Crystal record: BeLi2Cl4 (I-42m)

This crystal was derived from BeCu2Br4 (I-42m; itself a constructed crystal) by replacing Cu by Li, then replacing Br by Cl.

Structure relaxed by r2SCAN in our DFT code. Relaxed separately: the hybrid HSE06 (our DFT code), PBEsol (our DFT code) and the machine-learned potential PET-OMAD-S.

Computing times, on virtual CPUs of a shared AMD EPYC server
Method | k-points | One run
r2SCAN (our DFT code) | 5×5×5 | 16 s on 1 CPU
PBEsol (our DFT code) | 5×5×5 | 15 s on 1 CPU
r2SCAN+SOC (our DFT code) | 5×5×5 | 29 s on 1 CPU
TM (VASP) | 5×5×5 | not given
HSE06 (our DFT code) | 3×3×3 | 21 s on 1 CPU
HSEsol (our DFT code) | 3×3×3 | 22 s on 1 CPU
PET-OMAD-S | n/a | under 1 s on 1 CPU
One run is the wall time to compute the 7-atom cell from scratch, at fixed geometry with those k-points, plus any analysis of its bands, orbitals and charges, which differs between methods. Semilocal runs correct the energies, forces and stresses of HSE06 (our DFT code) and HSEsol (our DFT code) for a coarse k-mesh, and a single run's time leaves them out.

The HSE06 k-mesh is coarse, which can put its gap about 0.05 eV off.

The crystal is tetragonal (I-42m). Its primitive cell in extended XYZ format, in Å:
7
Lattice="-2.8237 2.8237 4.7563 2.8237 -2.8237 4.7563 2.8237 2.8237 -4.7563" pbc="T T T"
Be 0 0 0
Li 2.824 0 2.378
Li 0 2.824 2.378
Cl -1.627 1.627 5.883
Cl 1.627 1.627 3.63
Cl 1.627 -1.627 5.883
Cl 1.196 1.196 -1.126

Li has 4 Cl at 2.38 Å; Be has 4 Cl at 2.03 Å.

Property | r2SCAN | HSE06 | PBEsol | PET-OMAD-S
Band gap (eV) | 6.93 | 7.56 | 6.11 | n/a
Formation energy (eV/atom) | −1.896 | −1.797 | −1.713 | −1.698
Volume per atom (Å³) | 21.67 | 22.04 | 21.43 | 21.47
Mean static permittivity | 4.4 | n/a | 4.6 | n/a
Bulk modulus (GPa) | n/a | 18 | 18 | 17
Harmonic-mean electron mass (m_e) | 0.493 | 0.489 | 0.488 | n/a
Long-wavelength refractive index | 1.56 | n/a | 1.60 | n/a
Shear modulus (GPa) | n/a | 8 | 7 | 6
Debye temperature from elasticity (K) | n/a | 256 | 234 | 218
Highest TO phonon at Γ (cm⁻¹) | 544 | 551 | 554 | 553

In r2SCAN the gap is indirect; the valence edge is mainly Cl p.

At 0 K, r2SCAN finds no imaginary vibration at the zone centre.